Relaxed point defects in Nb5Si3 (P63/mcm)

Each is one defect in a periodic cell, named by the atoms that it adds and removes. Nearby atoms may have rearranged, and its site needn't be the most stable one. Unless it was free, the lattice is the bulk crystal's, which may come from another functional.

One Nb vacancy (Nb59Si36), relaxed in r2SCAN:
95
Lattice="0 0 10.4991 11.3351 6.5444 0 -11.3351 6.5444 0" pbc="T T T"
Nb -3.751 2.197 0
Nb 3.751 2.197 0
Nb 7.557 4.363 0.037
Nb 0 8.694 0
Si 1.457 2.639 1.198
Si -2.221 3.963 1.198
Si 0.764 6.486 1.198
Si 5.267 3.96 1.339
Nb -4.705 4.895 1.292
Si -6.75 6.545 1.284
Nb 5.67 6.535 1.269
Si 8.353 6.547 1.339
Nb -9.443 6.566 1.292
Nb -4.717 8.187 1.269
Nb 2.813 8.172 1.292
Si -2.285 9.125 1.339
Si 5.265 9.118 1.284
Si 1.485 10.515 1.284
Nb -0.954 11.455 1.269
Nb -0.9 1.561 1.464
Nb 2.876 4.984 1.464
Nb -1.976 6.543 1.464
Nb 0 4.363 2.505
Nb -7.557 4.363 2.595
Nb -7.553 8.724 2.623
Nb 0 8.73 2.623
Nb 7.554 8.724 2.623
Nb 7.557 4.363 2.656
Nb -5.574 6.513 3.792
Nb 4.65 8.115 3.792
Nb 0.925 11.549 3.792
Si -1.487 2.602 3.943
Si -5.28 3.928 3.911
Si 2.268 3.956 3.943
Si -0.781 6.531 3.943
Si -8.319 6.552 3.911
Si 2.264 9.153 3.911
Nb 0.951 1.622 4.002
Nb 4.723 4.85 3.985
Nb -2.849 4.91 4.002
Si 6.708 6.534 3.955
Nb 1.898 6.557 4.002
Nb 9.396 6.574 3.985
Nb -2.783 8.209 3.985
Si -5.234 9.087 3.955
Si -1.474 10.557 3.955
Nb -7.557 4.363 5.23
Nb 0 4.363 5.25
Nb -7.529 8.71 5.25
Nb 7.529 8.71 5.25
Nb 0 8.758 5.25
Nb 7.557 4.363 5.269
Nb -0.951 1.622 6.497
Nb -4.723 4.85 6.514
Nb 2.849 4.91 6.497
Si -6.708 6.534 6.545
Nb -9.396 6.574 6.514
Nb -1.898 6.557 6.497
Nb 2.783 8.209 6.514
Si 5.234 9.087 6.545
Si 1.474 10.557 6.545
Si 1.487 2.602 6.557
Si 5.28 3.928 6.588
Si -2.268 3.956 6.557
Si 0.781 6.531 6.557
Si 8.319 6.552 6.588
Si -2.264 9.153 6.588
Nb 5.574 6.513 6.708
Nb -4.65 8.115 6.708
Nb -0.925 11.549 6.708
Nb -7.557 4.363 7.843
Nb 7.557 4.363 7.904
Nb -7.554 8.724 7.877
Nb 0 8.73 7.877
Nb 7.553 8.724 7.877
Nb 0 4.363 7.994
Nb 0.9 1.561 9.035
Nb -2.876 4.984 9.035
Nb 1.976 6.543 9.035
Si -5.267 3.96 9.16
Nb 4.705 4.895 9.207
Si -8.353 6.547 9.16
Nb -5.67 6.535 9.23
Si 6.75 6.545 9.215
Nb 9.443 6.566 9.207
Nb -2.813 8.172 9.207
Nb 4.717 8.187 9.23
Si -5.265 9.118 9.215
Si 2.285 9.125 9.16
Si -1.485 10.515 9.215
Nb 0.954 11.455 9.23
Si -1.457 2.639 9.301
Si 2.221 3.963 9.301
Si -0.764 6.486 9.301
Nb -7.557 4.363 10.462

One Si vacancy (Nb60Si35), relaxed in r2SCAN:
95
Lattice="0 0 10.4991 11.3351 6.5444 0 -11.3351 6.5444 0" pbc="T T T"
Nb 0.004 4.381 0.004
Nb -7.555 4.499 0.005
Nb -7.555 8.59 0.005
Nb 0.004 8.708 0.004
Nb -0.951 1.65 1.312
Si 1.505 2.6 1.312
Si 5.272 3.872 1.312
Si -2.3 3.982 1.312
Nb 2.876 4.885 1.312
Nb -4.692 5.119 1.312
Nb -9.861 6.544 1.312
Nb -1.845 6.544 1.312
Si 0.875 6.544 1.312
Nb 5.603 6.544 1.312
Si 8.317 6.544 1.312
Nb -4.692 7.969 1.312
Nb 2.876 8.204 1.312
Si -2.3 9.107 1.312
Si 5.272 9.217 1.312
Si 1.505 10.489 1.312
Nb -0.951 11.438 1.312
Nb -3.79 2.198 2.629
Nb 0.004 4.381 2.621
Nb -7.555 4.499 2.62
Nb -7.555 8.59 2.62
Nb 0.004 8.708 2.621
Nb -3.79 10.891 2.629
Nb 9.514 6.544 3.77
Si -1.496 2.588 3.95
Si -5.268 3.996 3.922
Si 2.309 3.956 3.891
Nb -2.829 4.902 3.897
Nb 4.742 4.878 3.878
Si -0.811 6.544 3.946
Si 6.761 6.544 3.942
Nb -2.829 8.187 3.897
Nb 4.742 8.21 3.878
Si -5.268 9.093 3.922
Si 2.309 9.133 3.891
Si -1.496 10.501 3.95
Nb 0.92 1.67 4.007
Si -8.426 6.544 3.966
Nb 1.902 6.544 4.021
Nb 0.92 11.419 4.007
Nb -5.676 6.544 4.105
Nb 3.775 2.194 5.243
Nb 0.001 4.368 5.242
Nb 0.001 8.721 5.242
Nb 3.775 10.895 5.243
Nb 7.556 4.364 5.253
Nb 7.556 8.724 5.253
Nb -0.915 1.626 6.562
Si 1.497 2.593 6.562
Si -2.292 3.96 6.562
Si 5.259 3.981 6.562
Nb -4.739 4.897 6.562
Nb 2.819 4.923 6.562
Nb -9.472 6.544 6.562
Si -6.796 6.544 6.562
Nb -1.982 6.544 6.562
Si 0.766 6.544 6.562
Nb 5.678 6.544 6.562
Si 8.387 6.544 6.562
Nb -4.739 8.191 6.562
Nb 2.819 8.165 6.562
Si -2.292 9.128 6.562
Si 5.259 9.108 6.562
Si 1.497 10.495 6.562
Nb -0.915 11.462 6.562
Nb 3.775 2.194 7.881
Nb 0.001 4.368 7.882
Nb 7.556 4.364 7.871
Nb 0.001 8.721 7.882
Nb 7.556 8.724 7.871
Nb 3.775 10.895 7.881
Nb -5.676 6.544 9.019
Nb 0.92 1.67 9.117
Nb 1.902 6.544 9.103
Nb 0.92 11.419 9.117
Si -1.496 2.588 9.174
Si -5.268 3.996 9.202
Si 2.309 3.956 9.233
Nb -2.829 4.902 9.227
Nb 4.742 4.878 9.246
Si -8.426 6.544 9.158
Si -0.811 6.544 9.178
Si 6.761 6.544 9.182
Nb -2.829 8.187 9.227
Nb 4.742 8.21 9.246
Si -5.268 9.093 9.202
Si 2.309 9.133 9.233
Si -1.496 10.501 9.174
Nb 9.514 6.544 9.354
Nb -3.79 2.198 10.495
Nb -3.79 10.891 10.495
